Relaxed structures from a DFT study of a Si dangling bond (backed by three Si, a centre of the Pb family) near the interface of SiO2 on Si(110)

They can include metastable forms and reference structures, such as a clean host or a free molecule. Learned potentials proposed many of the starting structures, and made any amorphous part.

A periodic cell (H11O146Si304, net moment 1 μB), relaxed in HSE06:
461
Lattice="10.8886 11.5491 0 -10.8886 11.5491 0 -0.1241 0.8352 31.0585" pbc="T T T"
Si 1.529 15.645 0.546
Si 1.522 4.096 0.551
Si -9.361 11.87 0.635
Si 1.514 11.864 0.642
Si -2.935 17.643 0.644
Si 2.869 6.043 0.695
Si -2.927 6.086 0.655
Si 1.446 7.9 0.686
Si -8.152 9.867 0.734
Si 2.733 9.868 0.733
Si -2.948 13.699 0.654
Si 7.933 13.714 0.653
Si 2.87 17.598 0.691
Si 1.444 19.451 0.691
Si -2.829 9.933 0.82
Si 8.063 9.931 0.819
Si -7.965 13.764 0.786
Si 2.913 13.751 0.79
Si -4.202 8.036 0.873
Si 6.677 8.04 0.87
Si -4.267 11.767 0.865
Si 6.628 11.768 0.855
Si -4.145 15.674 0.933
Si 6.678 15.686 0.871
Si 0.029 4.119 2.447
Si 0.028 15.669 2.438
Si 0.023 0.301 2.505
Si -1.378 2.201 2.452
Si -1.366 6.043 2.462
Si 0.022 11.844 2.514
Si -1.373 13.747 2.453
Si -1.371 17.591 2.455
Si -0.001 7.959 2.56
Si -1.342 9.909 2.626
Si -0.002 19.508 2.563
Si -1.339 21.46 2.623
Si 4.069 6.043 2.712
Si -6.89 9.882 2.719
Si 3.997 9.885 2.717
Si 4.074 17.589 2.71
Si -5.505 7.992 2.791
Si 5.381 7.994 2.791
Si -5.542 11.799 2.794
Si 5.348 11.8 2.784
Si -6.831 13.755 2.808
Si 4.061 13.759 2.807
Si -5.494 15.671 2.789
Si 5.405 15.672 2.801
Si 1.289 4.128 4.482
Si -2.696 6.044 4.466
Si 1.301 7.964 4.539
Si -9.591 11.831 4.517
Si 1.301 11.828 4.52
Si -2.702 13.748 4.455
Si 8.189 13.745 4.461
Si 1.287 15.678 4.477
Si -2.7 17.591 4.459
Si 1.301 19.514 4.54
Si 2.656 6.044 4.569
Si -4.055 7.97 4.609
Si 6.835 7.972 4.606
Si -8.251 9.897 4.597
Si -2.702 9.899 4.561
Si 2.639 9.895 4.598
Si 8.188 9.901 4.558
Si -4.062 11.82 4.592
Si 6.824 11.82 4.587
Si -8.252 13.757 4.63
Si 2.636 13.757 4.626
Si -4.053 15.672 4.605
Si 6.843 15.672 4.61
Si 2.655 17.593 4.564
Si -1.386 2.196 6.424
Si -0.038 4.126 6.429
Si -1.388 6.05 6.432
Si -1.389 13.746 6.42
Si -0.039 15.675 6.426
Si -1.392 17.598 6.427
Si -0.032 0.274 6.46
Si 4.062 6.043 6.465
Si -5.462 7.969 6.496
Si -0.031 7.968 6.476
Si 5.43 7.969 6.495
Si -6.828 9.899 6.479
Si -1.378 9.896 6.493
Si 4.062 9.897 6.479
Si -5.461 11.826 6.486
Si -0.033 11.825 6.459
Si 5.427 11.826 6.483
Si -6.827 13.753 6.498
Si 4.061 13.753 6.495
Si -5.454 15.673 6.496
Si 5.435 15.672 6.494
Si 4.061 17.592 6.462
Si -0.034 19.516 6.475
Si -1.379 21.445 6.492
Si 1.341 4.124 8.353
Si 2.708 6.046 8.386
Si -2.756 6.051 8.358
Si -4.116 7.972 8.422
Si 1.35 7.971 8.388
Si 6.774 7.972 8.422
Si -8.181 9.896 8.406
Si -2.756 9.896 8.399
Si 2.708 9.897 8.406
Si 8.133 9.896 8.399
Si -9.541 11.822 8.377
Si -4.112 11.823 8.405
Si 1.347 11.823 8.376
Si 6.776 11.823 8.404
Si -8.186 13.75 8.407
Si -2.751 13.747 8.352
Si 2.703 13.75 8.405
Si 8.137 13.747 8.353
Si -4.109 15.672 8.413
Si 1.339 15.673 8.351
Si 6.78 15.672 8.411
Si -2.755 17.599 8.357
Si 2.707 17.594 8.384
Si 1.348 19.519 8.387
Si -1.382 2.196 10.27
Si -0.027 4.127 10.273
Si 4.062 6.049 10.312
Si -1.384 6.054 10.272
Si -5.468 7.973 10.348
Si -0.015 7.973 10.311
Si 5.421 7.974 10.348
Si -6.829 9.895 10.338
Si -1.378 9.894 10.305
Si 4.059 9.896 10.338
Si -10.91 11.819 10.296
Si -5.472 11.82 10.323
Si -0.021 11.819 10.296
Si 5.417 11.821 10.322
Si -6.831 13.747 10.326
Si -1.382 13.745 10.269
Si 4.057 13.747 10.325
Si -5.471 15.672 10.328
Si -0.027 15.675 10.271
Si 5.417 15.672 10.326
Si -1.384 17.603 10.271
Si 4.061 17.598 10.31
Si -0.015 19.521 10.311
Si -1.378 21.443 10.305
Si 1.332 4.131 12.199
Si -2.742 6.054 12.196
Si 2.698 6.051 12.224
Si 1.338 7.975 12.249
Si -2.729 9.894 12.229
Si 8.159 9.894 12.229
Si -9.557 11.812 12.228
Si -4.098 11.809 12.228
Si 1.332 11.812 12.228
Si 6.791 11.809 12.227
Si -8.21 13.745 12.227
Si -2.747 13.742 12.19
Si 2.678 13.745 12.226
Si 8.142 13.743 12.19
Si -4.099 15.674 12.232
Si 1.332 15.68 12.198
Si 6.79 15.674 12.231
Si -2.742 17.603 12.195
Si 2.698 17.601 12.222
Si 1.337 19.524 12.249
Si -4.1 7.982 12.27
Si 6.788 7.982 12.27
Si -8.189 9.897 12.265
Si 2.7 9.897 12.265
Si -1.365 2.19 14.086
Si -0.026 4.123 14.117
Si -1.386 6.059 14.11
Si 4.084 6.068 14.125
Si -5.469 11.819 14.139
Si 5.42 11.819 14.138
Si -6.817 13.73 14.114
Si -1.365 13.739 14.085
Si 4.072 13.73 14.113
Si -5.479 15.661 14.14
Si -0.027 15.672 14.116
Si 5.41 15.661 14.139
Si -1.387 17.608 14.11
Si 4.084 17.617 14.124
Si -5.47 7.992 14.201
Si -0.018 7.973 14.181
Si 5.419 7.992 14.202
Si -6.849 9.9 14.213
Si -1.388 9.887 14.163
Si 4.04 9.9 14.213
Si -0.022 11.813 14.154
Si -0.019 19.523 14.181
Si -1.388 21.437 14.163
Si -0.022 23.362 14.154
Si 1.464 4.104 15.943
Si 1.464 15.653 15.941
Si -2.816 6.051 15.971
Si 2.717 6.065 16.021
Si -2.812 9.901 16.041
Si 8.076 9.901 16.042
Si -4.102 11.851 16.044
Si 6.787 11.851 16.044
Si -2.677 13.746 16.013
Si 8.212 13.747 16.013
Si -4.099 15.64 16.037
Si 6.79 15.64 16.036
Si -2.817 17.601 15.971
Si 2.717 17.614 16.019
Si 1.299 7.964 16.147
Si -9.561 11.846 16.09
Si 1.329 11.846 16.089
Si -8.115 13.712 16.052
Si 2.774 13.712 16.051
Si 1.299 19.514 16.147
Si -4.185 7.984 16.186
Si 6.703 7.984 16.187
Si -8.221 9.896 16.161
Si 2.668 9.896 16.161
Si 0.177 4.193 17.842
Si -1.386 5.935 17.788
Si 0.176 15.742 17.839
Si -1.387 17.484 17.787
Si -1.25 2.33 17.909
Si -1.472 9.965 17.943
Si -1.25 13.879 17.908
Si -1.474 21.514 17.944
Si 4.035 5.972 17.957
Si -0.215 7.961 17.991
Si -5.43 11.79 17.986
Si -0.045 11.822 18.02
Si 5.458 11.79 17.986
Si -6.761 13.727 17.99
Si 4.128 13.727 17.989
Si -5.424 15.651 17.989
Si 5.464 15.651 17.988
Si 4.035 17.522 17.955
Si -0.216 19.51 17.991
Si -0.047 23.37 18.02
Si -6.904 9.975 18.148
Si 3.985 9.975 18.148
Si -5.613 7.935 18.153
Si 5.275 7.935 18.154
O -2.297 5.507 19.101
O -2.285 14.308 19.12
O 8.603 14.308 19.12
O -2.297 17.056 19.1
H -7.662 13.737 19.179
H 3.225 13.738 19.178
O 0.996 4.336 19.28
O 3.109 5.906 19.311
O -2.349 10.103 19.337
O 8.539 10.103 19.339
O -4.465 11.695 19.315
O 6.422 11.695 19.317
O 0.996 15.885 19.276
O 3.107 17.457 19.308
O -10.032 11.613 19.381
O 0.857 11.614 19.381
O -4.509 15.67 19.367
O 6.379 15.671 19.366
O -7.763 10.3 19.529
O 3.125 10.3 19.53
O -4.817 7.669 19.589
O 6.071 7.669 19.591
Si -2.927 4.135 19.689
Si -2.926 15.684 19.689
Si 1.903 5.321 20.198
Si -3.457 10.845 20.241
Si 7.43 10.844 20.243
Si 1.903 16.869 20.195
Si 0.284 7.921 20.273
Si -9.129 10.666 20.338
Si 1.76 10.668 20.338
Si 0.285 19.468 20.273
O 1.059 9.269 20.724
O 1.059 20.817 20.724
O 1.048 6.568 20.758
O 1.048 18.116 20.758
H -1.033 7.937 20.932
H -1.033 19.484 20.933
Si -4.782 8.182 21.115
Si 6.105 8.182 21.117
O -4.22 9.696 21.084
O 6.667 9.696 21.086
O -2.595 4.129 21.244
O -2.592 15.679 21.244
O -2.81 11.887 21.291
O 8.076 11.887 21.294
O 2.478 4.508 21.457
O 2.479 16.052 21.451
O -8.96 11.459 21.724
O 1.931 11.46 21.725
O -6.258 8.227 21.791
O 4.628 8.225 21.792
O -3.91 7.205 22.088
O -3.912 18.754 22.09
O -5.96 15.506 22.346
O 4.929 15.506 22.343
O -7.829 13.644 22.355
O 3.063 13.643 22.36
Si -7.554 15.226 22.516
Si 3.335 15.226 22.513
Si -2.174 4.595 22.709
Si -2.172 16.144 22.709
O -1.713 6.153 22.792
Si -3.197 12.372 22.783
Si 7.689 12.372 22.786
O -4.288 13.553 22.781
O 6.598 13.553 22.786
O -1.713 17.703 22.794
Si -8.833 12.521 22.932
Si 2.057 12.519 22.935
O -0.947 3.706 23.237
O -0.945 15.256 23.239
Si -2.794 7.263 23.278
Si -2.794 18.811 23.28
O 0.683 1.678 23.42
Si -6.441 8.341 23.395
Si 4.444 8.337 23.397
O -2.473 8.854 23.445
O 0.685 13.227 23.422
Si -4.82 14.954 23.367
Si 6.067 14.956 23.368
O -2.477 20.403 23.449
O -3.543 4.378 23.565
O -3.88 11.151 23.554
O 7.006 11.151 23.558
O -1.872 12.814 23.564
O 9.014 12.813 23.567
O -3.542 15.927 23.565
O -7.672 9.294 23.764
O 3.211 9.288 23.766
Si -0.699 2.282 23.966
O 4.099 6.869 24.002
O -5.062 8.91 24.037
O 5.822 8.909 24.039
Si -0.697 13.831 23.966
O 2.926 15.594 24.045
O 4.101 18.422 24.001
O 2.928 4.036 24.051
Si -3.658 9.705 24.191
Si 7.225 9.705 24.194
O -8.223 11.778 24.238
O 2.667 11.774 24.24
H 0.385 9.191 24.638
O 0.794 10.055 24.634
H 0.392 20.736 24.617
O 0.795 21.602 24.625
O -3.053 6.84 24.841
Si -8.499 10.268 24.756
Si 2.39 10.264 24.761
O -5.551 14.816 24.814
O 5.333 14.821 24.814
O -3.052 18.387 24.843
Si -6.996 15.339 25.337
Si 3.888 15.344 25.333
Si 3.6 6.692 25.536
Si 3.599 18.247 25.533
O -0.781 2.534 25.573
O -0.781 14.08 25.573
O 1.997 18.507 25.645
O 1.998 6.948 25.652
O -3.284 9.931 25.744
O 7.596 9.928 25.748
O -0.601 7.149 25.933
O -0.602 18.699 25.94
O -1.825 4.879 26.136
O 4 5.225 26.083
Si -2.081 6.473 26.086
O -1.819 16.427 26.135
O 3.994 16.779 26.081
Si -2.08 18.019 26.088
O -8.005 10.029 26.285
O 2.889 10.025 26.288
H -4.209 12.26 26.272
H 6.658 12.251 26.277
O -7.62 14.228 26.312
O 3.258 14.231 26.301
O -6.527 7.839 26.371
O 4.363 7.832 26.372
Si -1.425 3.439 26.75
Si 0.804 7.035 26.735
Si 0.808 18.583 26.734
Si -4.105 10.891 26.774
Si 6.777 10.884 26.782
Si -1.42 14.987 26.751
O 5.328 10.248 26.995
O -5.561 10.264 26.966
Si -6.805 9.273 27.064
Si 4.079 9.261 27.074
O -2.76 7.033 27.437
O -2.746 14.356 27.442
O 8.139 14.351 27.438
O -2.764 18.57 27.44
O 1.391 12.848 27.606
O -9.496 12.851 27.605
O 0.879 5.771 27.707
O 1.01 8.311 27.687
Si -8.228 13.835 27.742
Si 2.663 13.828 27.735
O 0.894 17.312 27.695
O 1.018 19.853 27.695
O -0.399 3.59 27.994
O -0.391 15.137 27.992
O -3.385 10.88 28.218
O 7.509 10.882 28.22
O -1.003 12.024 28.38
O 9.889 12.024 28.382
O 2.183 3.638 28.497
O -1.192 9.427 28.532
O 2.192 15.177 28.499
O -1.186 20.976 28.526
Si 0.801 4.462 28.62
O -7.017 8.896 28.627
O 3.855 8.871 28.633
O 3.764 13.044 28.625
Si 0.812 16.008 28.615
O -3.504 4.955 28.733
O -7.138 13.061 28.654
Si -3.474 6.551 28.797
Si -10.324 12.115 28.776
Si 0.561 12.115 28.777
Si -3.422 14.905 28.808
Si 7.462 14.909 28.8
O -3.512 16.5 28.758
Si -3.475 18.096 28.803
O -4.983 7.134 28.877
Si 0.371 9.179 28.87
O 1.129 10.607 28.943
Si -1.948 10.809 28.899
Si 8.946 10.807 28.898
O -4.94 14.386 28.886
O 5.942 14.397 28.888
O -4.983 18.678 28.883
Si 0.375 20.727 28.871
O 1.133 22.156 28.94
Si -6.128 7.992 29.639
Si 4.756 7.979 29.646
Si -6.078 13.633 29.727
Si 4.811 13.611 29.714
O -2.602 6.986 30.105
O -2.572 14.462 30.126
O 8.309 14.475 30.123
O -2.596 18.543 30.102
O 0.567 4.847 30.172
O -10.189 12.869 30.202
O 0.693 12.867 30.205
O 0.577 16.401 30.165
O 0.498 8.502 30.328
O 0.497 20.057 30.332
O 3.757 18.553 30.44
O 3.772 6.978 30.455
O -2.066 10.891 30.501
O 8.829 10.884 30.501
O 5.526 12.448 30.574
O -5.383 12.462 30.594
O -5.372 8.985 30.659
O 5.506 8.986 30.658
H -7.332 10.698 30.654
H 3.554 10.706 30.653
O -6.863 14.634 30.727
O 4.001 14.581 30.721
H 5.593 16.575 30.801

A periodic cell (H11O146Si304, charge -1), relaxed in HSE06:
461
Lattice="10.8886 11.5491 0 -10.8886 11.5491 0 -0.1241 0.8352 31.0585" pbc="T T T"
Si 1.537 4.094 0.551
Si -9.377 11.867 0.65
Si 1.525 15.642 0.56
Si 2.885 6.041 0.69
Si -2.93 6.094 0.663
Si 1.451 7.89 0.703
Si -8.16 9.868 0.744
Si 2.731 9.864 0.745
Si 1.51 11.859 0.653
Si 7.93 13.708 0.662
Si -3.031 13.827 0.654
Si -4.431 15.692 0.652
Si -3 17.527 0.657
Si 2.868 17.596 0.699
Si 1.443 19.449 0.702
Si 8.052 9.9 0.827
Si -2.835 9.962 0.827
Si -7.97 13.75 0.796
Si 2.91 13.748 0.798
Si 6.696 7.987 0.879
Si -4.199 8.053 0.879
Si -4.251 11.817 0.855
Si 6.632 11.753 0.861
Si 6.681 15.687 0.879
Si 0.034 4.12 2.444
Si -1.406 13.759 2.416
Si 0.014 15.668 2.444
Si -1.393 17.583 2.427
Si 0.009 0.291 2.512
Si -1.376 2.201 2.456
Si -1.363 6.044 2.465
Si 0.004 11.865 2.512
Si -0.006 7.965 2.566
Si -1.343 9.918 2.627
Si -0.014 19.49 2.566
Si -1.344 21.448 2.628
Si 4.098 6.012 2.706
Si -6.888 9.89 2.723
Si 4.003 9.875 2.724
Si -5.417 15.67 2.727
Si 4.075 17.59 2.715
Si -5.508 7.996 2.793
Si 5.382 7.983 2.789
Si -5.543 11.808 2.777
Si 5.346 11.796 2.786
Si -6.804 13.785 2.804
Si 4.062 13.756 2.812
Si 5.403 15.671 2.806
Si -2.7 13.756 4.443
Si -2.696 17.58 4.45
Si 1.296 4.129 4.479
Si -2.697 6.045 4.467
Si 1.305 7.961 4.539
Si -9.587 11.834 4.514
Si 1.296 11.829 4.513
Si 8.188 13.744 4.462
Si 1.284 15.677 4.473
Si 1.299 19.515 4.537
Si 2.666 6.043 4.551
Si -4.054 7.974 4.607
Si 6.834 7.959 4.605
Si -8.253 9.896 4.597
Si -2.706 9.907 4.56
Si 2.636 9.897 4.597
Si 8.182 9.891 4.561
Si -4.064 11.83 4.58
Si 6.826 11.815 4.587
Si -8.242 13.758 4.613
Si 2.633 13.757 4.628
Si -4.061 15.67 4.593
Si 6.843 15.672 4.613
Si 2.651 17.592 4.566
Si -1.384 2.196 6.423
Si -0.035 4.126 6.424
Si -1.386 6.05 6.431
Si -1.392 13.746 6.411
Si -0.04 15.675 6.424
Si -1.394 17.598 6.42
Si -0.031 0.273 6.456
Si 4.062 6.039 6.457
Si -5.462 7.971 6.494
Si -0.03 7.969 6.473
Si 5.429 7.965 6.492
Si -6.827 9.902 6.476
Si -1.378 9.898 6.49
Si 4.062 9.894 6.477
Si -5.46 11.83 6.477
Si -0.034 11.827 6.456
Si 5.426 11.824 6.482
Si -6.827 13.756 6.491
Si 4.061 13.752 6.494
Si -5.45 15.672 6.489
Si 5.433 15.672 6.495
Si 4.061 17.593 6.461
Si -0.034 19.513 6.473
Si -1.378 21.444 6.49
Si 1.341 4.124 8.35
Si -2.751 13.749 8.346
Si 1.338 15.673 8.348
Si 2.709 6.045 8.38
Si -2.755 6.051 8.356
Si -4.116 7.974 8.419
Si 1.35 7.97 8.386
Si 6.773 7.97 8.419
Si -8.18 9.897 8.404
Si -2.755 9.898 8.396
Si 2.709 9.896 8.404
Si 8.133 9.894 8.396
Si -9.54 11.823 8.374
Si -4.112 11.825 8.399
Si 1.347 11.822 8.373
Si 6.777 11.822 8.402
Si -8.184 13.75 8.401
Si 2.702 13.75 8.404
Si 8.137 13.746 8.351
Si -4.113 15.672 8.41
Si 6.78 15.672 8.41
Si -2.755 17.597 8.352
Si 2.706 17.594 8.383
Si 1.348 19.52 8.384
Si -1.382 2.196 10.268
Si -0.026 4.127 10.27
Si 4.062 6.048 10.308
Si -1.384 6.054 10.271
Si -5.468 7.974 10.346
Si -0.015 7.973 10.309
Si 5.421 7.973 10.346
Si -6.829 9.897 10.336
Si -1.378 9.894 10.303
Si 4.06 9.895 10.337
Si -10.91 11.819 10.294
Si -5.471 11.822 10.319
Si -0.022 11.82 10.294
Si 5.417 11.82 10.32
Si -6.831 13.748 10.322
Si -1.384 13.746 10.264
Si 4.057 13.747 10.323
Si -5.469 15.672 10.327
Si -0.027 15.676 10.27
Si 5.418 15.672 10.325
Si -1.385 17.602 10.268
Si 4.061 17.599 10.308
Si -0.015 19.521 10.309
Si -1.378 21.443 10.303
Si 1.331 4.131 12.196
Si -2.742 6.054 12.194
Si 2.699 6.052 12.22
Si 1.337 7.975 12.247
Si -2.729 9.895 12.227
Si 8.16 9.894 12.227
Si -9.557 11.812 12.226
Si -4.098 11.81 12.225
Si 1.331 11.812 12.226
Si 6.791 11.809 12.226
Si -8.21 13.745 12.224
Si -2.746 13.743 12.187
Si 2.678 13.745 12.225
Si 8.142 13.743 12.188
Si -4.099 15.675 12.232
Si 1.331 15.68 12.196
Si 6.79 15.675 12.23
Si -2.741 17.603 12.193
Si 2.698 17.601 12.221
Si 1.337 19.524 12.247
Si -4.1 7.983 12.269
Si 6.788 7.982 12.269
Si -8.189 9.898 12.263
Si 2.7 9.897 12.263
Si -1.365 2.19 14.085
Si -0.026 4.124 14.115
Si -1.387 6.06 14.11
Si 4.084 6.068 14.124
Si -5.468 11.82 14.137
Si 5.42 11.819 14.137
Si -6.817 13.731 14.112
Si -1.365 13.739 14.084
Si 4.071 13.73 14.112
Si -5.478 15.661 14.14
Si -0.026 15.672 14.115
Si 5.41 15.661 14.137
Si -1.387 17.609 14.109
Si 4.083 17.617 14.123
Si -5.47 7.993 14.201
Si -0.018 7.974 14.18
Si 5.419 7.992 14.201
Si -6.849 9.901 14.212
Si -1.389 9.888 14.162
Si 4.04 9.9 14.213
Si -0.022 11.813 14.152
Si -0.018 19.523 14.18
Si -1.389 21.437 14.162
Si -0.022 23.362 14.152
Si 1.464 4.105 15.941
Si 1.463 15.654 15.942
Si -2.816 6.052 15.971
Si 2.717 6.066 16.02
Si -2.813 9.902 16.042
Si 8.076 9.902 16.041
Si -4.102 11.852 16.044
Si 6.786 11.851 16.044
Si -2.677 13.748 16.012
Si 8.211 13.747 16.012
Si -4.099 15.64 16.037
Si 6.789 15.641 16.035
Si -2.816 17.601 15.971
Si 2.717 17.615 16.019
Si 1.299 7.965 16.146
Si -9.56 11.847 16.088
Si 1.328 11.846 16.088
Si -8.115 13.713 16.051
Si 2.774 13.713 16.051
Si 1.299 19.514 16.145
Si -4.186 7.985 16.186
Si 6.702 7.984 16.187
Si -8.22 9.896 16.161
Si 2.669 9.896 16.162
Si 0.176 4.194 17.839
Si -1.387 5.936 17.787
Si 0.177 15.743 17.84
Si -1.387 17.484 17.788
Si -1.25 2.331 17.908
Si -1.474 9.967 17.944
Si -1.25 13.88 17.908
Si -1.473 21.516 17.942
Si 4.035 5.973 17.956
Si -0.216 7.962 17.99
Si -5.43 11.791 17.985
Si -0.046 11.823 18.018
Si 5.459 11.79 17.986
Si -6.761 13.728 17.989
Si 4.128 13.727 17.989
Si -5.423 15.652 17.989
Si 5.465 15.652 17.987
Si 4.035 17.523 17.955
Si -0.216 19.511 17.989
Si -0.046 23.372 18.018
Si -6.905 9.976 18.148
Si 3.985 9.975 18.149
Si -5.613 7.935 18.155
Si 5.277 7.934 18.157
O -2.296 5.507 19.102
O -2.286 14.308 19.12
O 8.604 14.309 19.121
O -2.296 17.056 19.102
H -7.661 13.738 19.178
H 3.228 13.738 19.179
O 0.995 4.337 19.277
O 3.107 5.907 19.308
O -2.347 10.107 19.34
O 8.542 10.106 19.338
O -4.466 11.696 19.317
O 6.423 11.694 19.317
O 0.996 15.886 19.279
O 3.107 17.457 19.308
O -10.032 11.616 19.379
O 0.856 11.614 19.379
O -4.51 15.671 19.368
O 6.38 15.671 19.366
O -7.763 10.303 19.531
O 3.126 10.303 19.531
O -4.818 7.668 19.591
O 6.071 7.666 19.593
Si -2.927 4.135 19.69
Si -2.927 15.684 19.691
Si 1.902 5.32 20.196
Si -3.458 10.847 20.244
Si 7.431 10.844 20.243
Si 1.903 16.871 20.197
Si 0.283 7.921 20.272
Si -9.13 10.67 20.337
Si 1.759 10.669 20.337
Si 0.283 19.471 20.271
O 1.059 9.269 20.721
O 1.058 20.82 20.721
O 1.047 6.568 20.757
O 1.047 18.119 20.757
H -1.033 7.936 20.932
H -1.034 19.486 20.931
Si -4.781 8.181 21.118
Si 6.11 8.179 21.121
O -4.22 9.695 21.084
O 6.671 9.694 21.084
O -2.596 4.13 21.245
O -2.594 15.677 21.245
O -2.815 11.89 21.295
O 8.076 11.888 21.293
O 2.477 4.505 21.452
O 2.479 16.061 21.455
O -8.964 11.462 21.724
O 1.925 11.463 21.723
O -6.256 8.223 21.795
O 4.634 8.224 21.796
O -3.907 7.204 22.089
O -3.906 18.752 22.092
O -5.962 15.503 22.343
O 4.928 15.503 22.345
O -7.834 13.644 22.359
O 3.053 13.647 22.352
Si -7.557 15.226 22.516
Si 3.332 15.227 22.516
Si -2.175 4.593 22.711
Si -2.175 16.142 22.711
O -1.712 6.15 22.794
Si -3.201 12.372 22.79
Si 7.688 12.369 22.787
O -4.292 13.552 22.791
O 6.597 13.55 22.786
O -1.711 17.699 22.792
Si -8.837 12.52 22.936
Si 2.051 12.523 22.933
O -0.95 3.703 23.238
O -0.951 15.252 23.238
Si -2.791 7.262 23.282
Si -2.789 18.809 23.285
O 0.679 1.676 23.425
Si -6.439 8.337 23.4
Si 4.452 8.339 23.402
O -2.471 8.854 23.444
O 0.679 13.228 23.422
Si -4.825 14.956 23.372
Si 6.065 14.952 23.37
O -2.468 20.401 23.442
O -3.545 4.376 23.566
O -3.884 11.147 23.554
O 7.007 11.145 23.553
O -1.875 12.811 23.57
O 9.013 12.811 23.569
O -3.547 15.929 23.564
O -7.667 9.294 23.766
O 3.227 9.301 23.766
Si -0.702 2.281 23.972
O 2.923 4.045 24.046
O 4.097 6.873 24.005
O -5.057 8.903 24.039
O 5.836 8.901 24.04
Si -0.702 13.831 23.975
O 2.926 15.59 24.048
O 4.101 18.419 24.004
Si -3.656 9.703 24.194
Si 7.237 9.701 24.193
O -8.225 11.773 24.237
O 2.667 11.781 24.234
O 0.8 10.056 24.611
O 0.797 21.599 24.623
H 0.389 9.195 24.675
H 0.382 20.74 24.698
O -3.049 6.84 24.844
Si -8.497 10.264 24.761
Si 2.393 10.271 24.757
O -5.561 14.822 24.815
O 5.331 14.816 24.815
O -3.043 18.388 24.846
Si -7.007 15.343 25.339
Si 3.886 15.34 25.338
Si 3.594 6.7 25.539
Si 3.6 18.244 25.539
O -0.788 2.534 25.576
O 1.992 6.956 25.648
O -0.784 14.083 25.577
O -3.277 9.929 25.744
O 7.621 9.93 25.741
O 1.999 18.503 25.651
O -0.602 7.153 25.943
O -0.596 18.695 25.941
O -1.824 4.88 26.139
O 3.988 5.23 26.083
Si -2.081 6.474 26.094
O -1.819 16.428 26.142
O 3.998 16.775 26.083
Si -2.08 18.022 26.104
O -8.001 10.025 26.288
O 2.88 10.035 26.286
H -4.198 12.256 26.279
H 6.715 12.261 26.279
O -7.641 14.225 26.296
O 3.256 14.227 26.304
O -6.523 7.836 26.373
O 4.354 7.846 26.369
Si 0.806 7.032 26.742
Si 0.809 18.578 26.742
Si -1.427 3.44 26.758
Si -4.097 10.887 26.78
Si 6.798 10.887 26.773
Si -1.427 14.985 26.763
O 5.33 10.277 26.927
O -5.555 10.259 26.96
Si -6.8 9.271 27.069
Si 4.089 9.285 27.063
O -2.765 7.033 27.442
O -2.743 14.337 27.447
O 8.136 14.354 27.443
O -2.752 18.597 27.447
O -9.512 12.844 27.603
O 1.393 12.841 27.61
O 0.886 5.757 27.695
O 1.017 8.302 27.7
Si -8.232 13.816 27.733
Si 2.663 13.823 27.741
O 0.901 17.308 27.702
O 1.019 19.852 27.695
O -0.399 3.589 27.999
O -0.387 15.135 27.994
O -3.378 10.863 28.222
O 7.503 10.856 28.223
O -0.998 12.014 28.385
O 9.879 12.013 28.39
O 2.185 3.622 28.486
O -1.184 9.42 28.539
O 2.194 15.174 28.501
O -1.184 20.966 28.534
Si 0.81 4.454 28.619
O -7.013 8.896 28.63
O 3.887 8.929 28.625
O -7.134 13.024 28.615
O 3.769 13.042 28.626
Si 0.812 16.004 28.623
O -3.545 16.503 28.632
O -3.503 4.956 28.736
Si -3.476 6.552 28.806
O 5.895 7.161 28.84
Si -10.332 12.109 28.783
Si 0.565 12.109 28.785
O -4.965 14.371 28.839
Si -3.453 14.917 28.795
Si 7.46 14.91 28.809
Si -3.495 18.092 28.797
O -4.986 7.133 28.882
Si 0.378 9.173 28.884
O 1.135 10.601 28.948
Si -1.942 10.802 28.909
Si 8.94 10.792 28.91
O 5.939 14.4 28.894
Si 0.377 20.721 28.879
O 1.13 22.153 28.942
Si -6.128 7.994 29.649
Si 4.757 7.994 29.636
Si -6.084 13.608 29.701
Si 4.812 13.609 29.721
O -2.605 6.989 30.111
O -2.611 14.516 30.126
O 8.307 14.474 30.129
O -2.624 18.494 30.11
O 0.58 4.846 30.168
O -10.195 12.863 30.208
O 0.702 12.863 30.209
O 0.583 16.397 30.171
O 0.502 8.499 30.341
O 0.508 20.049 30.335
O 3.712 7.024 30.402
O 3.756 18.556 30.447
O -2.062 10.882 30.508
O 8.82 10.873 30.508
O 5.532 12.445 30.575
O -5.36 12.462 30.576
O -5.368 8.989 30.662
O 5.509 8.967 30.676
H -7.34 10.709 30.663
H 3.551 10.703 30.664
O -6.927 14.565 30.689
O 3.998 14.575 30.726
H 5.594 16.574 30.809
